Relaxed structures: In0.125Al0.875N/Al0.75Ga0.25N on AlN(0001)

Each layer is strained to the substrate's lattice, and an alloy is one quasirandom cell.

A superlattice of the two layers (Al39Ga6In3N48), relaxed in r2SCAN:
96
Lattice="6.204 0 0 -3.102 5.3728 0 0 0 30.5024" pbc="T T T"
N -0.004 1.645 0.597
N -1.678 4.55 0.599
N 3.1 1.79 0.674
N 1.668 4.549 0.664
Al 1.539 0.891 1.283
Al 4.66 0.899 1.298
In -0.015 3.572 1.34
Al 3.106 3.589 1.291
N 1.544 0.898 3.208
N 4.661 0.902 3.217
N 3.107 3.589 3.202
N 0 3.584 3.45
Al 3.102 1.799 3.816
Al 0.002 1.773 3.898
Al -1.574 4.492 3.879
Al 1.577 4.491 3.873
N 3.102 1.807 5.711
N 0.002 1.785 5.797
N -1.572 4.489 5.761
N 1.574 4.488 5.757
Al 0.002 3.61 6.335
Al 1.575 0.899 6.354
Al 4.631 0.898 6.351
Al 3.103 3.58 6.376
N 1.682 0.846 8.218
N 4.524 0.845 8.216
N 0.001 3.73 8.23
N 3.103 3.577 8.288
Al 3.104 1.79 8.925
Al -1.556 4.5 8.879
Al 1.558 4.5 8.879
In 0.001 1.79 8.952
N -1.669 4.563 10.776
N 1.672 4.564 10.776
N 3.104 1.794 10.876
N 0.001 1.668 11.049
Al 1.568 0.884 11.544
Al 4.639 0.884 11.546
Al 3.103 3.602 11.474
In 0.002 3.644 11.594
N 3.103 3.579 13.419
N 1.568 0.872 13.457
N 4.639 0.872 13.46
N 0.002 3.575 13.7
Al 0.002 1.747 14.095
Al 3.102 1.785 14.075
Al -1.574 4.478 14.125
Al 1.577 4.477 14.129
N 0.003 1.723 15.988
N 3.101 1.785 15.989
N -1.601 4.496 16.002
N 1.602 4.493 16.011
Al 1.554 0.888 16.626
Al 4.652 0.891 16.618
Ga -0.002 3.568 16.592
Al 3.106 3.568 16.627
N 1.554 0.888 18.53
N 4.652 0.927 18.51
N -0.033 3.557 18.545
N 3.137 3.554 18.51
Al 0.001 1.782 19.133
Al 3.102 1.786 19.132
Al -1.554 4.471 19.142
Ga 1.555 4.47 19.153
N 0 1.825 21.022
N 3.102 1.827 21.019
N -1.552 4.434 21.043
N 1.552 4.436 21.105
Ga 1.552 0.892 21.68
Ga 4.652 0.9 21.694
Al -0.007 3.576 21.683
Al 3.109 3.575 21.684
N 1.552 0.894 23.633
N 4.652 0.896 23.644
N -0.003 3.577 23.587
N 3.105 3.576 23.582
Al 0.001 1.793 24.211
Al 3.1 1.795 24.212
Al -1.553 4.471 24.199
Al 1.552 4.468 24.197
N 0.002 1.754 26.095
N 3.098 1.791 26.1
N -1.584 4.494 26.088
N 1.582 4.49 26.092
Al 1.555 0.896 26.709
Al 4.647 0.899 26.699
Ga -0.004 3.58 26.736
Al 3.103 3.574 26.706
N 1.558 0.898 28.608
N 4.643 0.939 28.587
N 3.135 3.553 28.592
N -0.035 3.562 28.693
Al -0.001 1.761 29.227
Al 3.1 1.789 29.243
Al -1.576 4.492 29.229
Ga 1.572 4.492 29.237
